Relaxed crystal structures

Ho3OsO7 (C2221), relaxed in r2SCAN:
{"group": "C222_1", "cell": {"a": 7.413, "b": 10.386, "c": 7.324}, "sites": [["Ho", "4a", 0.0196, 0, 0], ["Ho", "8c", 0.2335, 0.2667, 0.7537], ["Os", "4a", 0.4998, 0, 0], ["O", "4b", 0, 0.1308, 0.25], ["O", "4b", 0, 0.5682, 0.25], ["O", "4b", 0, 0.8621, 0.25], ["O", "8c", 0.19, 0.3746, 0.0331], ["O", "8c", 0.2018, 0.3771, 0.4738]]}

HoOCl (P4/nmm), relaxed in r2SCAN:
{"group": "P4/nmm", "origin": 2, "cell": {"a": 3.852, "c": 6.712}, "sites": [["Ho", "2c", 0.25, 0.25, 0.1655], ["O", "2a", 0.75, 0.25, 0], ["Cl", "2c", 0.25, 0.25, 0.6313]]}

HoCo3O6 (C2/m), relaxed in r2SCAN:
{"group": "C2/m", "cell": {"a": 4.881, "b": 8.448, "c": 5.41, "beta": 107.43}, "sites": [["Ho", "2c", 0, 0, 0.5], ["Co", "2b", 0, 0.5, 0], ["Co", "4g", 0, 0.1683, 0], ["O", "4i", 0.2281, 0, 0.1926], ["O", "8j", 0.2326, 0.3346, 0.1948]]}

HoIr3O6 (C2/m), relaxed in r2SCAN:
{"group": "C2/m", "cell": {"a": 5.523, "b": 9.523, "c": 5.097, "beta": 110.92}, "sites": [["Ho", "2c", 0, 0, 0.5], ["Ir", "2b", 0, 0.5, 0], ["Ir", "4g", 0, 0.1672, 0], ["O", "4i", 0.2319, 0, 0.2004], ["O", "8j", 0.2342, 0.3343, 0.2002]]}

Ir2O3 (R-3c), no spin, relaxed in r2SCAN:
{"group": "R-3c", "cell": {"a": 5.232, "c": 13.913}, "sites": [["Ir", "12c", 0, 0, 0.3503], ["O", "18e", 0.2981, 0, 0.25]]}

HoRh3O6 (C2/m), relaxed in r2SCAN:
{"group": "C2/m", "cell": {"a": 5.335, "b": 9.209, "c": 5.304, "beta": 109.4}, "sites": [["Ho", "2c", 0, 0, 0.5], ["Rh", "2b", 0, 0.5, 0], ["Rh", "4g", 0, 0.1682, 0], ["O", "4i", 0.2305, 0, 0.2048], ["O", "8j", 0.238, 0.3355, 0.2084]]}

HoNb3O6 (P6322), relaxed in r2SCAN:
{"group": "P6_322", "cell": {"a": 5.052, "c": 11.459}, "sites": [["Ho", "2c", "1/3", "2/3", 0.25], ["Nb", "6g", 0.3312, 0, 0], ["O", "12i", 0.6596, -0.0061, 0.114]]}

HoNb3O6 (Cm), no spin, relaxed in r2SCAN:
{"group": "Cm", "cell": {"a": 5.057, "b": 8.726, "c": 6.027, "beta": 106.38}, "sites": [["Ho", "2a", 0.162, 0, 0.485], ["Nb", "2a", 0.3401, 0, 0.0045], ["Nb", "4b", 0.3309, 0.3323, -0.0125], ["O", "2a", 0.7529, 0, 0.2187], ["O", "4b", 0.7367, 0.3339, 0.2204], ["O", "2a", 0.5799, 0, 0.7675], ["O", "4b", 0.5975, 0.3399, 0.768]]}

HoTa3O6 (P6322), relaxed in r2SCAN:
{"group": "P6_322", "cell": {"a": 5.027, "c": 11.507}, "sites": [["Ho", "2c", "1/3", "2/3", 0.25], ["Ta", "6g", 0.3313, 0, 0], ["O", "12i", 0.6609, -0.0048, 0.1144]]}

HoNbO3 (Ima2), relaxed in r2SCAN:
{"group": "Ima2", "cell": {"a": 5.715, "b": 16.831, "c": 5.194}, "sites": [["Ho", "4b", 0.25, 0.1859, 0.28], ["Ho", "4b", 0.25, 0.8154, 0.7419], ["Nb", "4b", 0.25, 0.9972, 0.3529], ["Nb", "4a", 0, 0, 0.8532], ["O", "4b", 0.25, 0.0747, 0.0271], ["O", "4b", 0.25, 0.9228, 0.0145], ["O", "8c", 0.0031, 0.0795, 0.5195], ["O", "8c", -0.0006, 0.257, 0.5106]]}

HoRhO3 (P21/m), relaxed in r2SCAN+U:
{"group": "P2_1/m", "cell": {"a": 5.412, "b": 5.82, "c": 7.875, "beta": 96.85}, "sites": [["Ho", "2e", 0.4948, 0.25, 0.3675], ["Ho", "2e", 0.9601, 0.75, 0.3644], ["Rh", "2a", 0, 0, 0], ["Rh", "2e", 0.5036, 0.25, 0.9919], ["O", "2e", 0.2075, 0.25, 0.128], ["O", "2e", 0.1911, 0.75, 0.1386], ["O", "4f", 0.6997, 0.001, 0.1431], ["O", "4f", 0.7529, -0.0008, 0.5146]]}

HoNbO3 (Pca21), relaxed in r2SCAN+U:
{"group": "Pca2_1", "cell": {"a": 5.722, "b": 8.453, "c": 5.206}, "sites": [["Ho", "4a", 0.5008, 0.3708, 0.268], ["Nb", "4a", 0.3744, 0.9961, 0.3601], ["O", "4a", 0.3731, 0.1524, 0.0327], ["O", "4a", 0.8782, 0.1562, 0.0219], ["O", "4a", 0.2394, 0.4994, 0.0174]]}

HoNbO3 (P21), relaxed in r2SCAN+U:
{"group": "P2_1", "cell": {"a": 5.713, "b": 5.192, "c": 8.511, "beta": 99.19}, "sites": [["Ho", "2a", 0.4693, 0.28, 0.3722], ["Ho", "2a", 0.9693, 0.7386, 0.3684], ["Nb", "2a", 0.3752, 0.3546, 0.9976], ["Nb", "2a", 0.8753, 0.3506, 0.0037], ["O", "2a", 0.4078, 0.0266, 0.1489], ["O", "2a", 0.914, 0.0142, 0.1523], ["O", "2a", 0.1646, 0.519, 0.16], ["O", "2a", 0.6624, 0.5179, 0.162], ["O", "2a", 0.2538, 0.5094, 0.5154], ["O", "2a", 0.7552, 0.5094, 0.5151]]}

HoNbO3 (Pma2), relaxed in r2SCAN+U:
{"group": "Pma2", "cell": {"a": 5.708, "b": 8.453, "c": 5.202}, "sites": [["Ho", "2c", 0.25, 0.3724, 0.272], ["Ho", "2c", 0.25, 0.6317, 0.7589], ["Nb", "2c", 0.25, 0.9951, 0.363], ["Nb", "2a", 0, 0, 0.8614], ["O", "2c", 0.25, 0.1494, 0.0343], ["O", "2c", 0.25, 0.8454, 0.0251], ["O", "4d", 0.0023, 0.1572, 0.5293], ["O", "2b", 0, 0.5, 0.5162], ["O", "2b", 0, 0.5, 0.0148]]}

HoTaO3 (Ima2), relaxed in r2SCAN:
{"group": "Ima2", "cell": {"a": 5.703, "b": 16.903, "c": 5.165}, "sites": [["Ho", "4b", 0.25, 0.1858, 0.28], ["Ho", "4b", 0.25, 0.8155, 0.7417], ["Ta", "4b", 0.25, 0.9974, 0.3526], ["Ta", "4a", 0, 0, 0.8529], ["O", "4b", 0.25, 0.0751, 0.0257], ["O", "4b", 0.25, 0.9226, 0.0151], ["O", "8c", 0.003, 0.0798, 0.5188], ["O", "8c", -0.0007, 0.2571, 0.5106]]}
